Relaxed structures: amorphous Al64Y24Ca12 oxynitride with 17% N

A learned potential made each cell by melting and quenching, and DFT then relaxed it at 0 K.

A cell of the glass, with its volume free (Al28Ca5N10O47Y10), relaxed in r2SCAN+rVV10:
100
Lattice="10.8148 0 0 0 10.8148 0 0 0 10.8148" pbc="T T T"
O 0.386 7.803 0.055
Ca 0.908 10.134 0.275
O 5.427 8.261 0.377
O 2.553 3.503 0.614
Y 5.045 3.282 0.96
N 7.388 3.318 1.007
O 10.597 2.584 1.145
Y 8.178 10.802 1.158
O 3.172 7.182 1.298
O 8.831 7.301 1.55
O 4.005 10.326 1.623
Al 1.411 2.814 1.79
Al 8.982 3.015 1.81
Y 7.38 5.585 1.756
Ca 1.176 6.3 1.767
Al 5.288 9.19 1.938
O 5.14 5.178 2.128
O 9.896 9.936 2.165
O 1.563 1.173 2.435
O 9.41 4.516 2.586
Al 4.173 6.557 2.603
O 8.69 1.52 2.694
N 6.667 10.079 2.687
Al 9.541 8.319 2.817
O 4.799 2.307 2.87
O 1.269 4.008 3.144
O 5.292 7.859 3.142
O 0.352 7.78 3.175
Y 3.373 0.632 3.575
Y 10.476 0.723 3.721
O 2.996 5.978 3.721
O 7.178 5.675 3.881
Ca 6.768 1.239 3.969
Al 6.664 8.798 3.999
Ca 5.539 4.178 4.099
Al 10.375 4.369 4.062
N 8.413 8.306 4.335
Al 2.504 4.49 4.446
O 2.667 9.164 4.381
Al 1.045 8.404 4.62
O 10.214 2.735 4.821
Al 8.354 6.519 4.851
N 9.95 5.805 5.064
O 1.81 1.315 5.232
O 10.797 9.757 5.235
O 8.539 0.323 5.272
O 4.841 0.824 5.256
O 3.886 3.934 5.497
O 5.969 9.034 5.695
Al 9.026 9.484 5.664
O 6.737 3.204 5.816
Al 3.147 8.171 5.838
Al 0.861 2.653 5.928
N 1.399 4.381 5.868
Al 0.473 5.943 6.219
N 1.491 7.49 6.192
O 4.327 6.957 6.29
O 7.333 6.497 6.359
Al 4.905 10.328 6.386
Y 8.797 2.105 6.705
Al 5.916 7.53 6.709
Al 7.151 4.72 6.756
O 3.384 9.604 6.879
Y 1.326 10.663 6.94
Y 4.902 2.556 7.036
O 0.104 1.7 7.215
Y 3.056 5.205 7.319
O 8.871 8.854 7.307
N 8.649 4.175 7.539
O 5.611 4.968 7.73
O 5.327 0.426 7.762
O 0.662 5.675 8.027
O 8.151 0.553 8.248
O 3.202 3.287 8.39
Al 8.198 7.618 8.4
N 6.287 7.739 8.505
Al 9.963 4.959 8.57
O 0.228 9.801 8.619
Ca 1.217 7.767 8.73
Al 6.549 0.835 8.889
O 6.305 2.536 8.878
Al 9.317 10.184 8.929
Al 5.433 6.149 9.089
O 3.699 6.638 9.282
N 9.011 6.311 9.41
O 10.015 3.588 9.681
Y 7.651 3.994 9.675
O 1.384 1.442 9.929
Al 2.725 2.535 9.91
Al 6.549 8.853 9.949
N 8.379 8.947 10.021
O 3.124 9.41 10.094
Al 10.599 2.068 10.231
O 9.68 0.566 10.347
O 6.062 10.579 10.264
O 4.108 1.587 10.451
O 6.115 5.37 10.465
Al 3.738 7.825 10.619
Al 9.457 7.545 10.712
Al 4.202 10.708 10.712

A cell of the glass, with its volume free (Al27Ca5N9O47Y10), relaxed in r2SCAN+rVV10:
98
Lattice="10.7463 0 0 0 10.7463 0 0 0 10.7463" pbc="T T T"
Al 0.551 7.021 0.613
N 6.45 8.904 0.669
N 0.8 8.839 0.756
Al 7.808 10.026 0.793
O 1.598 2.077 0.857
Al 2.596 9.141 0.911
Al 2.963 1.043 0.956
O 9.773 2.256 1.017
O 4.557 1.652 1.084
N 3.548 7.604 1.114
O 7.232 0.944 1.237
O 6.535 3.55 1.315
O 6.051 6.137 1.347
Al 5.347 7.816 1.543
Al 6.011 1.995 1.92
O 1.059 6.091 2.04
O 9.045 9.911 1.984
Y 0.154 3.872 2.077
O 2.871 10.412 2.123
Al 10.687 9.418 2.286
Al 6.088 4.799 2.479
Y 8.94 1.24 2.913
O 9.485 5.422 2.862
O 4.414 4.359 3.088
Y 3.208 6.313 3.051
O 5.225 7.788 3.29
O 0.528 0.024 3.358
Ca 7.823 7.367 3.51
O 6.5 1.986 3.588
Al 0.018 6.47 3.639
O 10.38 8.201 3.58
Al 2.319 0.159 3.72
O 1.597 3.55 3.699
O 7.051 5.091 3.927
Al 3.298 3.24 3.98
N 3.519 1.465 4.197
N 9.698 3.015 4.19
Al 8.721 4.583 4.441
O 1.524 6.276 4.575
Al 5.288 1.296 4.659
O 8.829 0.06 4.827
O 5.788 10.385 4.835
O 2.41 9.619 4.944
Y 4.43 8.649 5.089
Al 0.58 3.17 5.162
O 9.552 6.052 5.158
O 3.972 6.44 5.152
O 7.489 8.377 5.501
Y 0.173 9.651 5.472
O 3.358 3.886 5.64
Al 7.362 10.134 5.559
Ca 5.63 4.577 5.701
Al 2.591 5.503 5.859
N 0.553 1.632 6.197
Y 8.982 1.83 6.245
O 5.408 2.184 6.195
O 8.153 3.878 6.269
O 0.947 4.612 6.408
Al 10.617 6.083 6.526
Ca 3.049 1.753 6.668
O 0.425 7.723 6.804
Al 6.948 7.677 7.016
O 5.24 8.136 7.07
N 7.395 0.319 7.15
O 6.816 5.954 7.162
O 3.061 5.871 7.554
Al 5.932 1.323 7.651
Al 8.082 4.886 7.719
O 10.044 10.196 7.667
O 4.487 0.273 7.983
Al 0.505 1.072 7.958
O 9.792 5.568 8.018
Al 4.151 7.181 8.027
O 1.678 10.484 8.054
O 7.914 8.326 8.317
Al 8.38 10.035 8.298
O 3.029 8.397 8.661
Al 3.223 10.123 8.697
Y 1.818 4.514 8.847
Y 0.705 8.533 8.752
O 1.627 2.317 8.853
O 9.965 1.81 9.005
N 6.078 2.262 9.197
N 7.883 4.586 9.542
O 4.923 6.55 9.477
Al 9.561 5.241 9.796
O 1.588 6.6 9.933
O 8.187 10.608 9.927
Y 5.562 4.205 10.113
Y 8.115 2.227 10.178
Ca 7.266 7.109 10.165
Ca 5.522 0.169 10.295
Al 0.377 2.352 10.34
O 0.131 4.18 10.359
O 3.373 4.681 10.39
O 3.194 10.44 10.449
Al 3.375 6.464 10.453
O 9.692 6.762 10.649

A cell of the glass, with its volume free (Al27Ca5N10O47Y11), relaxed in r2SCAN+rVV10:
100
Lattice="10.8516 0 0 0 10.8516 0 0 0 10.8516" pbc="T T T"
O 1.063 1.025 0.017
Y 8.378 3.311 0.019
Al 5.204 4.201 0.035
Y 5.825 0.678 0.327
Al 2.651 6.28 0.344
Al 2.19 10.459 0.296
O 10.102 7.699 0.371
Y 2.728 2.654 0.49
Y 5.703 8.029 0.543
O 3.537 0.451 1.084
O 7.35 6.719 1.191
Al 8.994 7.147 1.528
O 6.679 2.21 1.749
O 1.446 9.573 1.658
O 6.377 9.735 1.722
O 5.197 4.506 1.779
Y 10.697 0.743 1.986
N 9.418 2.748 2.07
N 2.153 6.215 2.083
O 9.742 5.696 2.391
O 8.646 0.198 2.474
Al 1.715 8.05 2.53
O 2.925 3.506 2.567
Al 3.798 5.286 2.637
O 4.803 6.894 2.615
Al 8.023 1.788 2.777
O 8.796 8.351 2.769
Al 0.606 5.826 3.005
Al 7.657 9.677 2.957
Ca 6.788 5.853 3.147
Al 9.639 4.088 3.245
Y 5.264 2.877 3.351
Y 3.074 10.709 3.411
N 1.301 1.191 3.514
O 0.506 7.468 3.718
O 2.893 8.538 3.703
Al 1.781 2.936 3.838
N 0.469 4.291 4.032
Al 4.449 7.832 4.039
O 4.635 1.062 4.057
O 4.427 4.733 4.258
O 5.462 9.179 4.349
O 7.207 1.965 4.426
O 8.35 4.229 4.498
Y 9.45 7.971 4.813
N 7.881 9.841 4.847
N 7.451 6.943 5.093
O 9.815 1.514 5.24
O 2.482 2.7 5.457
Al 6.674 8.519 5.528
Y 5.937 0.306 5.616
Al 8.453 2.621 5.59
O 4.239 6.977 5.559
Al 8.976 0.036 5.792
Al 0.421 4.974 5.767
Al 3.678 5.274 5.754
O 1.97 5.738 5.95
O 2.606 10.295 5.893
Y 1.091 0.925 5.994
O 9.893 6.063 5.985
Ca 2.13 8.051 5.968
Al 8.134 5.514 6.061
O 10.26 9.712 6.315
O 8.017 1.125 6.933
O 8.518 3.766 6.932
Al 3.429 2.577 6.954
O 4.857 1.544 7.101
N 5.964 9.217 7.078
O 0.415 4.057 7.274
N 4.024 4.314 7.295
O 7.013 5.636 7.48
Ca 5.157 6.973 7.668
O 2.145 1.673 7.912
Ca 6.143 3.371 8.047
O 2.953 7.412 8.008
Ca 3.88 10.427 7.998
Al 10.217 9.611 8.124
Al 9.77 4.103 8.18
O 10.609 0.474 8.36
Y 2.191 4.973 8.424
Al 8.744 0.989 8.64
O 0.241 8.216 8.667
Al 6.851 9.216 8.668
O 8.528 9.922 8.654
O 9.771 2.572 9.128
Al 0.748 1.839 9.167
Al 7.558 5.905 9.179
N 9.379 5.499 9.296
O 6.842 7.55 9.384
Al 2.148 8.091 9.376
O 2.31 9.825 9.548
O 1.423 3.389 9.793
Al 10.471 6.882 9.771
O 5.645 9.863 9.808
O 7.572 1.466 9.884
N 6.713 4.522 10.02
O 1.369 6.468 9.996
O 4.704 2.53 10.489
O 3.568 4.931 10.578
O 3.438 7.786 10.798

A cell of the glass, with its volume free (Al28Ca6N10O48Y10), relaxed in r2SCAN+rVV10:
102
Lattice="11.0122 0 0 0 11.0122 0 0 0 11.0122" pbc="T T T"
Al 2.405 2.054 0.011
O 5.912 1.191 0.115
O 5.221 5.788 0.184
Al 7.227 2.269 0.383
N 8.859 1.422 0.491
Ca 6.332 10.069 0.559
Ca 7.313 5.305 0.725
Ca 1.558 9.961 0.743
O 0.914 4.613 0.896
O 10.461 8.476 0.989
Y 10.443 6.266 1.117
Ca 10.725 2.783 1.263
Al 4.772 6.728 1.626
N 2.881 6.871 1.644
O 2.003 2.016 1.726
O 9.204 4.599 1.776
O 6.902 3.09 1.949
Y 2.841 4.506 1.872
O 5.858 8.072 1.867
Al 9.128 0.678 2.143
O 10.74 10.844 2.076
Al 9.74 9.164 2.424
O 8.19 10.161 2.422
Al 8.383 3.504 2.886
O 4.989 5.386 2.871
O 2.109 9.48 2.923
O 9.019 7.631 3.138
N 9.426 2.084 3.226
Al 2.574 7.796 3.285
Al 2.134 2.155 3.506
Al 0.779 10.517 3.54
Y 7.057 8.575 3.594
O 1.853 3.916 3.744
Y 5.655 2.843 3.942
O 10.615 9.295 3.961
O 3.731 1.807 4.128
O 7.538 4.105 4.279
O 4.093 7.431 4.334
N 0.98 1.076 4.45
Al 5.111 5.908 4.579
O 1.528 7.208 4.631
Al 10.358 1.947 4.764
Al 9.877 7.943 4.897
O 10.112 6.238 5.318
O 6.555 6.684 5.33
O 6.479 1.438 5.402
O 4.922 4.342 5.383
N 5.824 9.425 5.416
Y 1.024 5.056 5.545
Al 4.226 8.661 5.638
O 10.435 3.511 5.655
O 8.387 8.607 5.651
O 2.712 9.532 5.781
Y 8.45 5.06 5.891
O 9.45 1.05 6.011
Al 1.446 8.352 6.016
Y 2.599 0.953 6.15
O 10.832 8.71 6.291
Al 5.884 11.008 6.307
Al 6.833 8.156 6.362
Al 7.836 1.522 6.555
O 3.005 5.492 6.691
Al 4.035 4.054 6.911
O 2.713 2.897 7.064
O 4.424 0.352 7.232
Y 9.601 10.177 7.223
O 7.956 3.114 7.322
O 4.332 7.979 7.302
N 7.334 0.016 7.486
O 1.71 7.64 7.665
O 1.451 0.001 7.797
Ca 10.233 2.977 7.816
Al 3.244 6.736 7.831
O 0.231 5.189 7.913
O 7.941 5.563 8.116
O 7.11 8.153 8.106
N 5.191 4.09 8.378
Al 7.015 4.08 8.528
Al 0.278 6.903 8.507
O 9.836 7.934 8.627
Y 3.376 9.783 8.623
O 10.023 0.958 8.692
Al 6.948 9.839 8.811
Al 8.262 7.065 8.937
Al 0.789 0.625 9.285
Ca 4.882 1.589 9.253
O 3.247 6.068 9.485
O 5.364 10.026 9.502
Y 1.445 4.522 9.742
Al 4.489 4.757 9.959
O 0.806 2.338 10.067
N 8.297 9.776 10.052
Al 9.297 0.289 10.186
O 2.555 0.513 10.185
O 7.313 3.61 10.199
O 10.926 10.296 10.202
N 0.706 6.684 10.258
O 2.818 8.748 10.388
Al 9.791 8.693 10.36
N 3.368 3.546 10.743
O 8.661 6.883 10.66
Al 2.388 7.16 10.826

A cell of the glass, with its volume free (Al27Ca5N9O47Y10), relaxed in r2SCAN+rVV10:
98
Lattice="10.827 0 0 0 10.827 0 0 0 10.827" pbc="T T T"
Al 9.358 2.219 0.008
Al 5.004 0.208 0.061
O 1.653 5.293 0.445
O 7.818 3.076 0.517
O 2.689 8.053 0.724
O 1.793 10.718 0.735
O 7.906 6.2 0.846
Ca 10.531 6.698 1.113
O 10.146 8.881 1.121
O 9.416 0.924 1.242
Y 2.524 1.856 1.323
Al 8.162 4.538 1.498
O 4.578 0.602 1.749
Ca 7.083 1.191 1.707
Y 5.618 6.076 1.984
Al 2.158 5.005 2.068
O 3.863 4.83 2.333
Y 0.222 10.312 2.432
O 1.33 3.541 2.521
Al 2.588 7.798 2.453
O 9.54 4.835 2.555
O 6.857 4.329 2.681
N 1.485 6.435 2.901
O 4.271 7.639 3.104
O 1.928 1.011 3.27
O 1.949 9.162 3.323
Al 10.768 3.986 3.513
Y 3.649 10.474 3.485
O 6.839 7.117 3.751
O 7.532 1.739 3.897
Al 6.811 3.365 4.165
O 10.408 2.476 4.322
Al 5.466 7.962 4.401
O 9.551 10.527 4.353
Y 8.648 6.206 4.528
Al 9.111 1.408 4.632
O 5.146 3.197 4.561
Ca 3.736 5.069 4.606
Al 0.836 6.686 4.554
O 10.301 7.822 4.574
O 10.797 5.139 4.883
N 5.362 9.697 4.87
O 7.726 4.287 5.323
Y 1.336 1.554 5.41
O 3.56 0.779 5.579
O 2.701 3.379 5.721
O 2.156 6.472 5.734
Al 10.231 9.251 5.688
Al 4.196 2.449 5.767
O 4.916 7.013 5.848
Y 7.242 10.498 5.797
O 0.649 10.477 6.214
O 8.655 1.311 6.331
Al 4.423 10.236 6.384
O 8.602 9.062 6.522
Al 3.285 7.45 6.571
O 8.334 6.388 6.751
O 3.054 9.168 6.756
Ca 1.079 4.593 6.947
Al 7.72 4.723 7.052
O 0.316 8.237 7.055
O 4.874 2.332 7.322
O 0.898 2.315 7.54
O 6.013 4.921 7.532
O 9.189 3.784 7.645
Al 5.538 6.59 7.587
Al 1.471 9.57 7.559
N 5.764 10.468 7.634
Al 8.27 7.843 7.754
Al 8.828 2.034 7.902
O 3.892 6.912 8.085
Al 5.762 1.299 8.437
O 7.209 2.288 8.517
Ca 3.052 2.403 8.561
Al 0.155 7.472 8.639
N 6.623 7.735 8.653
O 1.749 10.82 8.818
N 0.183 5.706 8.946
Al 0.615 1.349 9.002
O 2.599 4.493 8.951
Al 9.507 4.757 9.113
O 9.384 8.144 9.115
O 7.859 5.237 9.237
O 1.606 8.362 9.2
Al 5.855 9.378 9.185
N 9.659 1.168 9.316
Y 5.982 3.801 9.658
N 4.831 1.818 10.023
Al 1.103 4.266 9.969
Y 3.199 6.404 10.035
O 4.179 9.676 9.991
Al 6.997 6.515 10.115
O 1.422 2.437 10.25
Al 2.395 9.502 10.396
O 10.124 3.821 10.503
Y 8.988 9.988 10.476
N 5.355 5.832 10.593
N 6.735 10.312 10.597

A cell of the glass, with its volume free (Al27Ca5N10O47Y11), relaxed in r2SCAN+rVV10:
100
Lattice="10.7258 0 0 0 10.7258 0 0 0 10.7258" pbc="T T T"
Y 1.511 4.134 0.087
Al 4.091 7.034 0.211
N 10.409 7.481 0.269
Y 5.923 0.922 0.392
O 3.116 2.641 0.402
O 7.671 4.084 0.36
O 4.998 5.59 0.625
O 4.909 8.532 0.792
Y 8.502 6.241 0.885
O 1.517 9.474 0.904
Al 6.612 8.502 1.159
O 5.692 3.071 1.352
O 3.024 7.091 1.621
O 7.072 10.132 1.593
Y 9.316 10.299 1.605
O 0.318 0.956 1.926
O 8.569 1.944 1.882
Al 4.023 2.548 1.961
O 0.918 5.053 1.959
Y 3.322 9.669 2.044
O 4.498 0.834 2.153
Al 7.41 3.264 2.16
Y 0.892 7.384 2.264
O 6.939 7.309 2.425
O 8.358 4.765 2.787
Al 10.004 1.831 2.958
Y 4.816 6.784 3.034
O 9.699 8.647 3.04
N 3.027 3.166 3.356
Al 1.469 4.137 3.358
O 2.013 8.735 3.571
O 6.751 2.54 3.697
Ca 6.141 0.287 3.756
O 10.616 3.271 3.811
O 4.832 8.989 3.805
O 9.337 0.556 4.048
Al 9.399 4.522 4.187
O 5.974 5.25 4.277
Y 7.749 6.945 4.504
Al 9.482 9.579 4.549
Al 2.823 1.813 4.639
O 1.812 5.364 4.567
O 1.56 0.613 4.762
O 4.365 1.022 4.978
Al 6.591 3.719 4.95
Al 1.547 9.616 4.953
N 9.826 6.068 5.051
O 4.19 6.88 5.185
Y 3.837 4.743 5.386
N 7.919 9.086 5.355
O 8.316 3.828 5.461
Al 4.261 8.591 5.469
Al 0.742 5.858 5.85
N 10.704 9.128 5.888
Ca 8.831 1.646 6.03
O 2.362 2.8 6.041
O 2.786 9.306 6.228
N 5.494 3.397 6.371
Al 5.013 1.579 6.49
Al 6.923 9.838 6.726
O 7.802 6.834 6.826
Al 9.02 8.254 6.816
N 6.714 0.91 6.876
O 1.797 6.906 6.904
O 5.368 8.955 6.909
O 0.45 4.53 7.075
Ca 1.325 0.779 7.152
Y 8.931 5.045 7.267
Al 0.954 8.426 7.284
Al 1.961 3.656 7.5
O 9.914 0.843 7.745
O 3.827 1.032 7.724
N 3.437 4.753 7.723
O 10.207 7.389 7.924
Al 5.142 4.122 8.015
O 8.121 9.31 8.017
Al 2.75 6.299 8.292
Al 6.928 1.96 8.411
O 8.264 3.143 8.371
Y 3.677 9.63 8.468
Ca 6.423 7.341 8.551
N 1.479 9.385 8.728
O 1.988 2.498 8.855
O 6.185 5.196 8.936
Al 8.947 10.675 8.872
O 3.889 7.366 9.187
N 5.411 2.734 9.325
Al 3.691 1.907 9.374
O 9.374 5.299 9.538
O 1.504 5.881 9.481
Al 10.591 6.555 9.459
O 7.578 0.817 9.628
Al 8.982 3.58 9.946
O 4.015 0.278 10.169
O 9.964 10.238 10.241
Al 0.549 8.983 10.276
O 10.486 2.977 10.518
Al 5.902 4.249 10.542
O 7.385 7.721 10.546
Ca 1.036 1.034 10.615
